Relaxed structures: amorphous B78C13H9 at 2.095 g/cm³

A learned potential made each cell by melting and quenching, and DFT then relaxed it at 0 K.

A cell of the glass, at a fixed density (B84C14H10), relaxed in r2SCAN+rVV10:
108
Lattice="9.5134 0 0 0 9.5134 0 0 0 9.5134" pbc="T T T"
B 1.622 1.044 0.003
B 1.088 4.019 0.052
C 4.083 8.357 0.116
B 3.315 1.681 0.21
B 2.111 5.451 0.165
C 3.799 5.451 0.35
B 0.563 7.833 0.51
B 1.914 2.66 0.568
B 8.958 3.951 0.613
B 8.376 7.514 0.696
B 3.244 0.034 0.94
B 3.72 6.912 0.888
B 1.32 9.252 1.028
B 7.94 1.377 1.116
B 8.136 5.69 1.122
B 7.183 8.642 1.111
B 1.554 6.611 1.297
B 0.693 1.58 1.445
C 8.771 2.57 1.506
B 3.327 2.867 1.49
B 3.811 4.446 1.555
B 0.631 5.058 1.575
H 5.352 1.495 1.696
B 4.171 1.41 1.773
B 9.469 6.8 1.841
H 7.272 5.493 1.93
C 7.492 0.234 2.153
C 2.835 7.158 2.189
B 2.457 8.663 2.345
B 1.777 2.736 2.365
H 6.643 0.665 2.698
B 0.856 9.338 2.672
B 9.317 2.817 2.939
C 0.923 4.111 2.889
B 3.729 0.248 2.959
B 8.599 9.333 3.139
B 3.787 4.769 3.196
B 9.499 7.777 3.242
B 1.152 1.409 3.327
B 3.134 1.968 3.251
H 5.726 6.469 3.312
H 4.682 9.22 3.434
B 3.142 6.34 3.526
H 6.011 3.568 3.742
B 2.206 0.122 3.789
B 2.189 4.503 3.863
B 4.918 5.886 3.968
C 9.4 1.896 4.217
B 5.056 4.146 4.174
B 3.479 3.285 4.326
B 0.449 4.44 4.498
B 1.445 8.052 4.518
B 8.263 8.414 4.532
B 9.447 7.233 4.821
H 7.156 8.039 4.772
B 8.61 0.62 4.874
C 2.438 6.869 4.911
C 9.442 5.749 5.23
B 4.094 6.797 5.304
B 1.511 0.105 5.371
H 6.371 0.904 5.356
B 0.214 2.963 5.423
B 1.91 3.742 5.451
B 1.527 5.55 5.473
B 5.282 5.346 5.596
H 4.597 7.85 5.553
B 0.079 8.727 5.744
B 4.717 3.624 5.799
C 7.337 0.896 5.88
B 8.391 5.507 6.334
B 1.333 2.25 6.429
B 2.667 6.6 6.49
B 7.649 2.237 6.619
B 6.741 5.047 6.557
B 2.173 0.881 6.725
B 4.029 5.516 6.849
B 6.327 3.307 6.884
B 2.286 4.791 6.897
B 4.614 2.481 6.952
B 1.307 8.904 7.053
B 7.49 9.39 7.066
B 9.226 2.711 7.19
B 3.73 0.968 7.311
B 3.746 3.914 7.36
C 2.185 7.665 7.593
B 9.142 8.971 7.56
B 5.652 5.987 7.67
C 6.262 8.659 7.827
B 8.995 5.791 7.916
B 0.864 0.887 7.989
B 8.666 1.202 8.026
B 4.833 9.352 8.06
B 6.372 4.486 8.228
B 1.256 5.092 8.226
B 9.367 4.046 8.345
B 3.354 8.276 8.299
B 5.154 3.266 8.351
C 6.345 7.209 8.386
B 4.687 1.624 8.557
B 4.587 4.953 8.569
B 9.145 7.582 8.616
B 1.301 6.825 8.719
B 6.299 0.409 8.894
B 7.765 6.585 8.921
H 7.171 2.41 9.029
B 7.872 4.827 9.042
C 7.502 1.37 9.09
B 5.807 8.27 9.51

A cell of the glass, at a fixed density (B83C14H9), relaxed in r2SCAN+rVV10:
106
Lattice="9.4788 0 0 0 9.4788 0 0 0 9.4788" pbc="T T T"
B 3.121 3.947 0.087
C 0.042 6.506 0.178
B 9.049 1.732 0.448
B 6.63 4.01 0.489
B 7.033 8.395 0.469
B 8.3 5.663 0.674
H 5.883 6.278 0.713
C 5.281 0.009 0.806
B 7.054 6.734 0.774
H 2.763 0.739 0.873
H 0.559 7.184 0.866
B 7.817 0.431 1.054
B 6.128 1.336 1.217
B 5.343 3.059 1.286
H 4.169 6.758 1.285
C 3.772 3.437 1.411
B 8.102 3.983 1.495
H 3.255 2.533 1.753
B 5.744 8.532 1.81
B 9.079 1.003 2.012
B 9.191 2.723 2.122
B 6.517 4.028 2.215
B 7.618 5.623 2.223
B 4.136 6.242 2.363
H 0.422 0.3 2.519
H 1.583 5.897 2.459
B 3.766 4.541 2.567
B 7.311 1.112 2.708
B 6.09 2.371 2.823
B 5.423 5.166 2.968
H 9.389 6.608 2.984
H 3.426 9.393 3.023
B 2.595 5.758 3.074
C 6.178 8.016 3.147
B 7.671 2.96 3.159
B 0.87 2.975 3.258
C 8.409 6.292 3.375
B 5.255 6.754 3.636
B 7.556 7.594 3.633
B 3.538 7.175 3.746
B 6.912 9.337 3.834
C 3.356 8.763 3.92
C 5.111 2.494 4.056
B 4.589 3.954 4.058
B 2.837 4.32 4.152
C 1.7 3.1 4.433
B 8.623 5.29 4.613
B 8.142 3.543 4.734
B 5.586 5.296 4.711
B 2.758 6.024 4.83
B 7.796 8.681 5.037
B 2.386 9.367 4.95
B 0.348 3.929 5.125
B 4.434 6.572 5.171
B 4.24 9.293 5.165
B 4.894 1.51 5.252
B 1.787 1.602 5.291
B 0.875 0.167 5.407
B 3.947 4.847 5.436
B 7.076 4.854 5.371
B 6 0.087 5.558
C 1.595 6.543 5.728
B 0.352 5.548 5.848
B 1.284 8.056 5.915
B 3.299 1.105 6.123
B 8.167 6.115 6.081
C 7.859 7.676 6.105
B 4.862 7.923 6.174
B 8.977 2.818 6.274
B 7.281 3.301 6.331
B 9.178 8.805 6.3
B 6.099 2.009 6.511
B 0.177 1.229 6.554
B 4.334 2.49 6.724
B 6.566 8.263 6.749
C 3.734 3.97 6.764
B 0.589 4.117 6.888
B 7.232 4.992 7.104
B 1.863 6.87 7.225
B 2.215 3.69 7.349
B 9.011 5.454 7.411
B 5.543 7.133 7.539
B 6.415 0.549 7.622
B 0.648 8.022 7.615
B 8.426 3.768 7.692
B 4.525 4.872 7.76
C 5.91 5.599 7.841
B 3.195 9.38 7.806
B 9.275 0.038 7.96
B 3.643 1.48 8.001
B 5.297 1.9 8.047
B 4.142 7.995 7.989
C 0.171 6.607 8.302
B 3.142 6.612 8.334
B 1.503 9.41 8.306
B 6.204 8.522 8.408
B 2.288 2.562 8.628
B 4.81 0.147 8.749
B 0.809 1.426 8.797
C 3.414 5.253 8.85
B 7.766 9.428 8.753
B 2.426 1.004 9.238
B 7.939 3.112 9.197
B 7.394 1.514 9.317
B 6.115 2.543 9.326
B 6.538 5.496 9.269

A cell of the glass, at a fixed density (B84C14H10), relaxed in r2SCAN+rVV10:
108
Lattice="9.5134 0 0 0 9.5134 0 0 0 9.5134" pbc="T T T"
B 6.653 4.642 0.017
B 0.306 8.728 0.042
B 7.963 1.375 0.055
B 7.479 3.232 0.117
C 2.34 5.205 0.17
B 3.912 5.601 0.35
B 1.158 6.456 0.504
B 8.02 9.162 0.479
B 0.015 0.787 0.61
B 1.815 3.594 0.765
B 3.042 0.975 0.923
B 4.215 7.327 0.871
B 5.969 7.301 0.947
C 1.455 7.963 0.998
B 2.992 8.579 1.006
B 5.229 4.477 1.098
B 9.196 5.57 1.237
C 7.663 2.396 1.287
B 0.198 3.891 1.349
B 6.619 5.726 1.339
B 4.942 1.393 1.436
C 6.875 8.513 1.507
C 2.218 2.12 1.605
B 1.411 5.105 1.623
B 4.911 6.075 1.91
B 0.708 1.533 1.952
B 6.437 1.877 2.055
B 4.115 0.141 2.248
C 8.924 2.747 2.158
B 4.985 3.091 2.221
C 7.953 6.093 2.156
B 6.07 0.117 2.296
B 7.86 7.676 2.312
B 0.975 8.262 2.411
B 3.463 1.934 2.632
H 1.845 5.431 2.68
B 9.055 1.505 3.341
B 0.666 0.138 3.443
B 7.277 1.219 3.397
B 9.165 8.115 3.407
H 2.942 4.139 3.536
B 6.556 2.76 3.608
B 4.67 5.553 3.552
H 4.82 7.723 3.636
B 4.935 8.895 3.611
B 8.362 3.005 3.653
B 3.8 3.321 3.698
B 7.961 5.711 3.668
H 2.261 7.929 3.725
B 3.504 0.377 3.783
C 2.181 9.036 3.865
B 5.37 3.989 3.992
B 7.211 4.26 4.262
B 6.419 9.436 4.296
B 7.817 8.232 4.351
H 4.096 6.033 4.483
C 8.532 6.823 4.575
B 3.424 1.818 4.817
B 9.254 9.172 4.807
B 4.79 0.416 5.047
B 6.526 1.403 5.03
B 1.412 9.469 5.123
B 9.073 2.486 5.267
B 6.168 3.133 5.417
B 4.407 3.247 5.372
B 7.759 0.055 5.588
H 1.923 5.669 5.566
C 2.046 1.291 5.777
B 7.84 3.728 5.858
C 9.223 6.81 5.885
H 3.772 3.996 6.05
C 0.788 2.102 6.234
B 1.225 6.363 6.241
B 0.628 8.066 6.161
B 7.436 2.149 6.312
B 4.477 9.494 6.642
H 5.256 7.233 6.748
C 8.467 4.655 6.863
B 2.92 0.674 6.979
B 8.353 6.179 7.02
B 8.211 9.424 7.192
B 0.103 1.037 7.318
B 1.773 7.555 7.302
B 0.695 3 7.507
B 4.778 8.02 7.509
B 3.123 8.528 7.475
H 4.909 4.612 7.671
B 4.198 1.382 7.819
B 7.938 1.536 7.811
H 4.351 2.564 7.809
B 0.317 8.802 7.751
B 0.137 4.638 7.934
B 5.478 0.043 8.241
B 1.358 5.931 8.314
C 7.942 6.807 8.362
B 7.148 0.149 8.549
B 8.327 8.295 8.517
B 1.076 0.528 8.715
B 2.849 0.459 8.731
B 5.229 5.095 8.703
B 9.457 1.836 8.777
B 4.991 6.883 8.949
B 9.219 6.046 9.024
B 4.175 8.464 8.993
B 0.475 3.366 9.13
B 6.629 6.288 9.104
B 4.531 0.854 9.373
B 8.704 4.478 9.469

A cell of the glass, at a fixed density (B84C14H10), relaxed in r2SCAN+rVV10:
108
Lattice="9.5134 0 0 0 9.5134 0 0 0 9.5134" pbc="T T T"
B 5.77 8.974 0.033
B 5.047 6.12 0.401
B 8.912 9.333 0.43
B 8.9 1.623 0.58
B 0.932 0.654 0.695
B 6.333 7.376 0.663
B 5.827 2.213 0.806
H 9.193 4.38 0.804
B 4.576 7.796 0.756
B 3.272 3.587 1.027
C 6.037 0.672 1.055
C 1.782 6.185 1.077
B 7.615 0.717 1.375
C 1.182 7.263 1.36
B 4.422 4.901 1.499
B 0.535 8.629 1.651
B 0.643 2.15 1.838
B 4.824 3.137 1.786
B 2.622 5.037 1.82
C 7.176 7.534 2.032
B 8.282 8.698 2
B 8.376 2.061 2.236
B 1.94 3.329 2.21
B 3.338 2.295 2.327
B 4.218 8.3 2.28
B 5.276 0.211 2.385
B 1.354 0.538 2.401
H 7.781 3.077 2.372
B 3.494 0.327 2.859
B 7.379 6.309 2.906
B 5.19 4.311 3.014
B 5.959 8.084 2.969
B 7.97 0.567 3.118
B 3.836 5.5 3.076
B 0.065 1.351 3.325
B 9.447 9.12 3.336
B 4.501 2.748 3.52
B 2.245 4.635 3.492
B 4.368 7.147 3.527
B 6.49 5.199 3.732
B 3.097 8.28 3.737
B 6.392 0.168 3.804
B 2.724 2.987 3.814
B 4.887 1.145 3.894
B 8.583 5.651 4.043
B 0.754 4.964 4.236
H 8.129 3.155 4.343
B 3.877 4.247 4.282
B 5.84 6.665 4.319
H 0.349 1.84 4.386
B 3.57 0.226 4.649
B 0.383 6.606 4.715
B 1.783 7.596 4.708
B 8.748 4.059 4.773
B 6.141 8.244 4.751
B 0.159 8.318 4.873
B 1.872 2.151 5.037
B 4.26 8.184 5.036
C 5.31 0.036 5.197
B 6.004 5.305 5.376
B 0.692 3.665 5.538
B 8.506 6.928 5.515
C 2.44 0.758 5.586
C 4.711 4.45 5.617
B 7.709 5.318 5.591
B 1.524 8.98 5.938
B 6.689 6.899 5.953
C 2.334 7.272 6.166
C 3.669 7.598 6.286
B 4.648 3.297 6.501
B 8.768 4.263 6.535
C 5.68 0.492 6.622
H 6.716 0.857 6.551
B 3.03 1.842 6.627
B 1.643 2.963 6.652
B 9.455 5.97 6.686
B 1.039 4.628 6.903
B 0.019 8.753 6.921
B 4.801 1.756 6.986
H 8.817 0.193 7.113
H 1.248 9.207 7.233
H 8.245 3.485 7.279
B 1.619 6.392 7.304
C 6.083 7.184 7.43
B 4.453 7.522 7.546
B 4.158 4.523 7.658
B 5.641 8.844 7.775
B 0.269 7.244 7.915
B 2.371 4.903 8.03
B 5.108 2.979 8.138
B 2.028 2.161 8.158
B 4.894 5.952 8.184
B 3.71 1.792 8.299
B 1.203 3.619 8.431
B 6.965 7.998 8.603
B 8.622 8.363 8.554
H 7.368 5.448 8.732
C 3.241 0.392 8.844
B 6.511 6.26 8.83
B 4.175 8.691 8.848
B 3.058 3.459 8.882
H 9.057 7.01 8.893
C 6.426 2.784 8.995
B 2.153 6.475 8.974
B 3.745 7 9.02
C 1.941 0.824 9.058
B 7.869 2.747 9.115
B 9.351 3.555 9.464

A cell of the glass, at a fixed density (B83C14H9), relaxed in r2SCAN+rVV10:
106
Lattice="9.4788 0 0 0 9.4788 0 0 0 9.4788" pbc="T T T"
C 0.539 0.285 0.093
C 8.884 7.301 0.113
H 6.563 8.365 0.17
B 5.383 5.737 0.313
B 1.036 1.812 0.518
B 6.519 3.271 0.464
B 3.122 3.747 0.613
B 7.136 5.095 0.55
B 9.141 8.73 0.912
H 3.504 1.239 0.962
B 7.681 1.972 1.04
B 2.71 2.108 0.983
B 8.607 6.009 1.148
B 0.377 4.638 1.221
B 5.751 4.542 1.491
B 2.171 4.786 1.603
B 0.041 2.83 1.668
B 4.643 6.056 1.935
B 1.531 2.044 2.241
H 3.053 8.977 2.224
B 2.888 3.217 2.312
B 2.92 6.064 2.32
C 8.765 8.699 2.41
C 8.223 1.982 2.519
B 7.649 0.228 2.713
B 1.152 3.841 2.692
B 7.409 6.113 2.671
B 8.857 7.138 2.766
B 5.715 3.522 2.89
B 5.766 7.064 2.896
B 5.826 5.311 3.096
B 1.85 7.18 3.052
C 2.405 8.674 3.054
B 1.402 0.614 3.169
B 5.481 1.837 3.295
B 6.092 0.23 3.404
B 9.091 0.629 3.426
C 4.195 2.982 3.374
B 7.146 2.631 3.521
B 4.185 5.869 3.703
C 5.305 8.346 3.741
B 0.711 4.697 4.131
B 8.448 5.71 4.091
B 0.581 6.522 4.095
B 4.833 4.331 4.219
B 3.729 8.227 4.155
B 2.428 0.031 4.473
H 7.609 3.438 4.515
B 7.653 0.442 4.582
C 6.516 1.518 4.583
H 5.738 8.022 4.718
B 0.842 0.779 4.78
B 8.591 4.186 4.947
C 3.484 6.786 4.857
B 3.971 2.553 4.953
B 1.981 6.234 5.236
B 8.508 7.018 5.263
B 0.55 3.506 5.366
B 3.645 0.82 5.465
C 1.118 2.111 5.558
B 7.863 8.52 5.582
B 5.539 1.883 5.768
B 5.007 3.721 5.804
H 4.115 6.709 5.761
B 0.705 7.288 5.819
B 1.746 4.594 5.925
B 7.852 5.458 5.865
B 2.616 2.121 5.98
B 1.246 8.897 5.966
B 3.196 3.69 6.35
B 8.324 0.403 6.488
B 0.523 1.042 6.539
H 5.226 8.772 6.622
B 4.788 0.407 6.699
B 9.336 4.51 6.773
B 8.985 6.365 6.839
B 6.55 4.887 6.937
B 1.208 5.966 6.956
B 3.072 0.844 7.135
B 6.021 3.188 7.091
B 7.785 8.476 7.244
C 1.669 0.071 7.317
B 5.96 1.433 7.53
B 4.454 3.93 7.534
B 8.748 1.845 7.578
B 3.046 2.533 7.727
H 3.523 7.689 7.84
B 7.468 0.663 7.939
C 8.803 3.438 7.967
B 3.343 6.556 8.19
B 7.989 7.019 8.18
B 4.394 1.122 8.285
B 7.335 4.021 8.336
B 4.741 5.52 8.256
B 5.264 2.699 8.525
B 6.718 5.82 8.456
C 1.852 6.115 8.506
C 1.115 8.966 8.531
B 0.87 7.389 8.825
B 2.048 2.904 9.018
B 7.597 8.519 9.075
H 4.387 0.349 9.181
B 0.352 3.41 9.284
B 8.338 0.854 9.375
B 1.671 4.69 9.403
B 4.612 4.118 9.451

A cell of the glass, at a fixed density (B84C14H10), relaxed in r2SCAN+rVV10:
108
Lattice="9.5134 0 0 0 9.5134 0 0 0 9.5134" pbc="T T T"
B 1.436 1.714 0.073
B 5.887 7.058 0.132
B 2.979 1.136 0.297
H 4.468 3.183 0.29
C 4.238 6.769 0.273
B 9.461 7.1 0.446
B 7.947 1.364 0.528
C 4.307 2.141 0.541
B 6.88 5.652 0.648
C 1.548 7.118 0.594
B 6.905 8.524 0.738
H 6.309 4.632 0.914
B 0.825 3.163 1.093
B 3.856 9.443 1.105
B 5.279 0.893 1.214
B 8.568 2.881 1.164
B 3.343 7.861 1.181
B 0.126 1.494 1.273
C 6.818 0.554 1.386
B 8.291 6.175 1.59
B 8.328 7.934 1.617
B 6.671 7.015 1.748
B 3.666 1.466 1.839
B 3.842 6.374 1.858
B 2.134 6.721 1.96
C 1.401 4.012 2.408
H 4.639 4.082 2.518
C 7.987 3.208 2.58
H 7.063 3.787 2.636
B 2.499 5.211 2.597
B 7.457 0.208 2.831
B 0.168 0.629 2.782
H 3.15 1.972 2.779
C 8.836 5.459 2.815
C 8.856 8.815 2.849
B 5.406 6.638 2.914
B 9.358 4.042 3.013
B 4.29 5.089 3.065
H 2.996 8.894 3.224
B 1.403 6.688 3.715
B 8.274 2.36 3.846
B 1.579 0.872 3.925
H 4.788 2.076 3.972
B 9.483 7.928 4.005
B 1.226 3.806 4.13
B 9.204 6.202 4.101
C 2.615 9.283 4.172
B 6.725 0.356 4.374
B 5.341 8.943 4.441
B 5.307 5.567 4.458
B 5.365 7.285 4.526
B 0.077 1.309 4.666
B 3.546 5.069 4.729
B 1.676 8.113 4.734
B 5.099 1.358 4.866
B 1.087 5.36 4.895
B 1.511 2.277 4.992
B 9.433 3.013 4.954
B 3.844 0.007 5.182
B 7.707 3.113 5.328
B 2.345 6.55 5.314
B 8.401 7.325 5.269
B 2.672 3.694 5.362
B 6.752 8.257 5.414
B 6.722 1.717 5.54
B 6.451 4.757 5.498
B 4.213 6.456 5.67
B 0.207 8.456 5.703
B 9.045 5.75 5.765
B 7.574 0.218 5.92
C 9.175 0.389 5.944
B 4.81 8.124 5.961
C 7.919 4.665 6.162
B 3.867 1.377 6.312
C 2.509 2.43 6.298
C 8.744 3.439 6.398
B 5.024 5.241 6.492
B 1.163 5.942 6.537
B 1.565 7.686 6.555
B 5.428 2.113 6.658
B 9.361 7.095 6.823
B 3.744 9.144 6.935
B 5.43 3.782 7.063
B 6.3 8.82 7.145
B 6.748 1.019 7.226
B 6.688 5.094 7.194
B 0.103 1.065 7.366
H 1.553 5.247 7.405
B 1.461 2.143 7.514
B 5.017 0.708 7.642
C 2.408 8.539 7.723
B 9.236 2.918 7.785
B 1.566 0.32 8.314
B 8.083 1.461 8.252
B 6.594 3.728 8.28
B 8.582 7.078 8.335
B 7.053 6.176 8.506
B 6.962 7.962 8.498
H 2.171 4.078 8.666
B 1.248 3.349 8.851
B 2.586 7.582 9.04
B 7.813 2.934 9.078
B 9.322 0.481 9.159
B 4.521 0.834 9.195
H 3.805 5.92 9.22
B 9.189 4.022 9.361
B 8.55 5.617 9.423
B 8.497 8.457 9.425
